Relaxed structures from a DFT study of Ag at the Σ5 (001) twist grain boundary in bcc Mo

They can include metastable forms and reference structures, such as a clean host or a free molecule. Learned potentials proposed many of the starting structures, and made any amorphous part.

A slab (AgMo163), relaxed in r2SCAN with the first 32 atoms held:
164
Lattice="9.9636 0 0 0 9.9636 0 0 0 38.3" pbc="T T F"
Mo 6.091 0.108 15.738
Mo 8.925 0.887 15.743
Mo 5.013 2.987 15.703
Mo 1.109 5.09 15.738
Mo 3.943 5.869 15.743
Mo 0.031 7.969 15.703
Mo 1.841 2.189 15.95
Mo 8.189 3.787 15.952
Mo 6.823 7.171 15.95
Mo 3.207 8.769 15.952
Mo 3.747 1.057 17.239
Mo 6.282 4.921 17.241
Mo 8.729 6.039 17.239
Mo 1.3 9.903 17.241
Mo 6.525 2.136 17.725
Mo 3.495 3.86 17.706
Mo 1.543 7.118 17.725
Mo 8.477 8.842 17.706
Mo 9.441 1.721 18.032
Mo 0.591 4.265 18.031
Mo 4.458 6.703 18.032
Mo 5.572 9.247 18.031
Mo 1.653 2.368 19.405
Mo 8.374 3.621 19.4
Mo 6.635 7.35 19.405
Mo 3.392 8.603 19.4
Mo 7.506 0.505 19.589
Mo 4.61 1.551 19.585
Mo 5.417 4.436 19.588
Mo 2.524 5.487 19.589
Mo 9.592 6.533 19.585
Mo 0.435 9.418 19.588
Mo 8.779 1.11 6.5
Mo 2.245 1.885 6.504
Mo 4.793 3.1 6.502
Mo 8.227 3.88 6.504
Mo 0.806 5.091 6.501
Mo 4.243 5.868 6.501
Mo 6.786 7.078 6.504
Mo 0.256 7.859 6.502
Mo 2.804 9.074 6.504
Mo 6.234 9.849 6.5
Mo 1.017 0.008 7.944
Mo 4.032 0.988 7.944
Mo 6.993 1.999 7.941
Mo 0.048 2.98 7.94
Mo 3.008 3.991 7.943
Mo 6.025 4.974 7.946
Mo 8.988 5.984 7.946
Mo 2.041 6.968 7.943
Mo 5.001 7.979 7.94
Mo 8.02 8.959 7.941
Mo 6.013 0.001 9.538
Mo 8.999 0.994 9.538
Mo 5.011 2.988 9.535
Mo 8.007 3.983 9.549
Mo 1.026 4.986 9.538
Mo 4.023 5.973 9.538
Mo 7.006 6.976 9.549
Mo 0.037 7.971 9.535
Mo 2.028 1.992 9.55
Mo 3.021 8.967 9.55
Mo 4.015 0.996 11.111
Mo 7.005 1.994 11.098
Mo 0.034 2.988 11.098
Mo 3.024 3.982 11.099
Mo 6.017 4.98 11.109
Mo 8.995 5.979 11.109
Mo 2.025 6.977 11.099
Mo 5.015 7.971 11.098
Mo 8.008 8.964 11.098
Mo 1.034 9.962 11.111
Mo 6.013 0.007 12.674
Mo 9 0.988 12.675
Mo 2.018 1.996 12.721
Mo 5.014 2.99 12.665
Mo 8.016 3.981 12.721
Mo 1.026 4.992 12.673
Mo 4.023 5.967 12.674
Mo 6.996 6.978 12.721
Mo 0.035 7.969 12.665
Mo 3.032 8.963 12.721
Mo 7.006 2.013 14.229
Mo 0.034 2.988 14.222
Mo 3.026 3.965 14.229
Mo 2.024 6.994 14.23
Mo 5.016 7.972 14.222
Mo 8.007 8.947 14.229
Mo 1.073 0.007 14.261
Mo 3.977 0.988 14.26
Mo 6.051 4.991 14.26
Mo 8.961 5.968 14.259
Mo 7.505 5.485 21.05
Mo 2.522 0.504 21.053
Mo 9.502 1.537 21.055
Mo 6.527 2.493 21.063
Mo 3.5 3.496 21.064
Mo 0.529 4.454 21.055
Mo 4.518 6.517 21.054
Mo 1.544 7.476 21.063
Mo 8.481 8.479 21.063
Mo 5.509 9.437 21.053
Mo 1.528 2.488 22.626
Mo 8.501 3.501 22.623
Mo 6.51 7.469 22.618
Mo 3.518 8.484 22.624
Mo 7.503 0.504 22.659
Mo 4.517 1.503 22.659
Mo 5.51 4.49 22.659
Mo 2.52 5.485 22.659
Mo 9.498 6.483 22.66
Mo 0.528 9.472 22.659
Mo 2.521 0.503 24.198
Mo 9.497 1.505 24.197
Mo 6.511 2.498 24.192
Mo 3.517 3.491 24.203
Mo 0.53 4.489 24.197
Mo 7.504 5.486 24.196
Mo 4.516 6.486 24.195
Mo 1.53 7.48 24.192
Mo 8.498 8.474 24.202
Mo 5.511 9.47 24.195
Mo 7.503 0.506 25.806
Mo 4.523 1.506 25.8
Mo 1.528 2.496 25.802
Mo 8.496 3.489 25.793
Mo 5.51 4.49 25.805
Mo 2.517 5.49 25.802
Mo 9.502 6.484 25.805
Mo 6.509 7.478 25.768
Mo 3.517 8.475 25.798
Mo 0.533 9.469 25.801
Mo 2.518 0.503 27.347
Mo 9.494 1.504 27.343
Mo 6.51 2.498 27.315
Mo 3.522 3.491 27.346
Mo 0.533 4.494 27.343
Mo 7.517 5.485 27.34
Mo 4.513 6.47 27.338
Mo 1.527 7.48 27.315
Mo 8.502 8.489 27.34
Mo 5.498 9.475 27.336
Mo 6.507 7.478 28.885
Mo 7.485 0.532 28.977
Mo 4.52 1.526 28.975
Mo 1.526 2.495 28.966
Mo 8.501 3.472 28.976
Mo 5.531 4.463 28.979
Mo 2.5 5.487 28.977
Mo 9.527 6.502 28.98
Mo 3.49 8.458 28.979
Mo 0.551 9.47 28.977
Mo 6.514 2.5 30.333
Mo 1.527 7.48 30.333
Mo 2.691 0.622 30.39
Mo 9.606 1.346 30.385
Mo 3.4 3.641 30.386
Mo 0.373 4.382 30.385
Mo 7.522 5.625 30.414
Mo 4.651 6.465 30.411
Mo 8.359 8.496 30.415
Mo 5.486 9.335 30.412
Mo 6.504 7.481 31.803
Ag 1.518 2.496 32.259

A slab (Mo164), relaxed in r2SCAN with the first 32 atoms held:
164
Lattice="9.9636 0 0 0 9.9636 0 0 0 38.3" pbc="T T F"
Mo 6.091 0.108 15.738
Mo 8.925 0.887 15.743
Mo 5.013 2.987 15.703
Mo 1.109 5.09 15.738
Mo 3.943 5.869 15.743
Mo 0.031 7.969 15.703
Mo 1.841 2.189 15.95
Mo 8.189 3.787 15.952
Mo 6.823 7.171 15.95
Mo 3.207 8.769 15.952
Mo 3.747 1.057 17.239
Mo 6.282 4.921 17.241
Mo 8.729 6.039 17.239
Mo 1.3 9.903 17.241
Mo 6.525 2.136 17.725
Mo 3.495 3.86 17.706
Mo 1.543 7.118 17.725
Mo 8.477 8.842 17.706
Mo 9.441 1.721 18.032
Mo 0.591 4.265 18.031
Mo 4.458 6.703 18.032
Mo 5.572 9.247 18.031
Mo 1.653 2.368 19.405
Mo 8.374 3.621 19.4
Mo 6.635 7.35 19.405
Mo 3.392 8.603 19.4
Mo 7.506 0.505 19.589
Mo 4.61 1.551 19.585
Mo 5.417 4.436 19.588
Mo 2.524 5.487 19.589
Mo 9.592 6.533 19.585
Mo 0.435 9.418 19.588
Mo 8.781 1.108 6.5
Mo 2.247 1.883 6.504
Mo 4.794 3.098 6.501
Mo 8.228 3.879 6.504
Mo 0.808 5.09 6.5
Mo 4.244 5.866 6.5
Mo 6.788 7.077 6.504
Mo 0.258 7.858 6.501
Mo 2.805 9.074 6.504
Mo 6.235 9.849 6.5
Mo 1.018 0.006 7.944
Mo 4.033 0.986 7.945
Mo 6.995 1.998 7.941
Mo 0.049 2.979 7.939
Mo 3.01 3.99 7.943
Mo 6.027 4.973 7.945
Mo 8.989 5.983 7.945
Mo 2.042 6.967 7.942
Mo 5.003 7.978 7.939
Mo 8.021 8.958 7.941
Mo 6.015 0 9.537
Mo 9 0.993 9.537
Mo 2.03 1.991 9.55
Mo 5.013 2.987 9.534
Mo 8.008 3.982 9.549
Mo 1.027 4.985 9.537
Mo 4.024 5.972 9.538
Mo 7.007 6.975 9.549
Mo 0.039 7.97 9.534
Mo 3.022 8.966 9.55
Mo 4.016 0.995 11.11
Mo 7.006 1.994 11.098
Mo 0.035 2.987 11.098
Mo 3.025 3.981 11.099
Mo 6.018 4.979 11.108
Mo 8.996 5.978 11.108
Mo 2.026 6.976 11.099
Mo 5.016 7.97 11.098
Mo 8.009 8.964 11.098
Mo 1.035 9.962 11.11
Mo 6.013 0.006 12.674
Mo 9.001 0.988 12.675
Mo 2.018 1.996 12.721
Mo 5.015 2.989 12.665
Mo 8.017 3.98 12.72
Mo 1.027 4.991 12.673
Mo 4.024 5.966 12.673
Mo 6.997 6.977 12.72
Mo 0.035 7.968 12.665
Mo 3.032 8.962 12.721
Mo 7.007 2.012 14.229
Mo 0.034 2.987 14.222
Mo 3.026 3.965 14.229
Mo 2.024 6.994 14.229
Mo 5.016 7.971 14.222
Mo 8.007 8.946 14.229
Mo 1.073 0.006 14.261
Mo 3.977 0.988 14.26
Mo 6.052 4.99 14.26
Mo 8.962 5.968 14.259
Mo 2.522 0.504 21.052
Mo 9.501 1.537 21.055
Mo 6.526 2.494 21.066
Mo 3.5 3.496 21.064
Mo 0.528 4.455 21.054
Mo 7.504 5.486 21.051
Mo 4.519 6.518 21.054
Mo 1.544 7.476 21.066
Mo 8.481 8.478 21.064
Mo 5.51 9.437 21.055
Mo 1.528 2.489 22.621
Mo 8.499 3.503 22.622
Mo 6.51 7.47 22.621
Mo 3.518 8.485 22.622
Mo 7.503 0.505 22.658
Mo 4.517 1.502 22.658
Mo 5.509 4.491 22.658
Mo 2.521 5.487 22.658
Mo 9.499 6.484 22.658
Mo 0.527 9.472 22.658
Mo 2.521 0.503 24.197
Mo 9.496 1.507 24.197
Mo 6.511 2.498 24.196
Mo 3.518 3.492 24.203
Mo 0.531 4.49 24.196
Mo 7.503 5.485 24.197
Mo 4.515 6.489 24.197
Mo 1.529 7.48 24.196
Mo 8.499 8.474 24.203
Mo 5.513 9.472 24.196
Mo 7.502 0.509 25.804
Mo 4.522 1.504 25.803
Mo 1.528 2.498 25.782
Mo 8.497 3.493 25.795
Mo 5.511 4.489 25.802
Mo 2.52 5.491 25.804
Mo 9.504 6.485 25.803
Mo 6.51 7.48 25.782
Mo 3.515 8.475 25.795
Mo 0.53 9.471 25.802
Mo 2.521 0.496 27.344
Mo 9.487 1.503 27.342
Mo 6.509 2.499 27.317
Mo 3.529 3.494 27.345
Mo 0.53 4.502 27.341
Mo 7.503 5.478 27.344
Mo 4.505 6.485 27.342
Mo 1.527 7.48 27.317
Mo 8.511 8.476 27.345
Mo 5.512 9.484 27.341
Mo 1.526 2.498 28.899
Mo 6.508 7.479 28.899
Mo 7.484 0.515 28.982
Mo 4.525 1.523 28.984
Mo 8.492 3.476 28.982
Mo 5.531 4.482 28.982
Mo 2.502 5.497 28.982
Mo 9.507 6.505 28.984
Mo 3.51 8.458 28.982
Mo 0.549 9.464 28.982
Mo 6.51 2.501 30.324
Mo 1.528 7.482 30.324
Mo 2.535 0.637 30.422
Mo 9.626 1.489 30.421
Mo 3.388 3.51 30.423
Mo 0.515 4.363 30.42
Mo 7.517 5.619 30.422
Mo 4.644 6.471 30.421
Mo 8.37 8.492 30.423
Mo 5.497 9.345 30.42
Mo 1.526 2.501 31.805
Mo 6.507 7.483 31.805
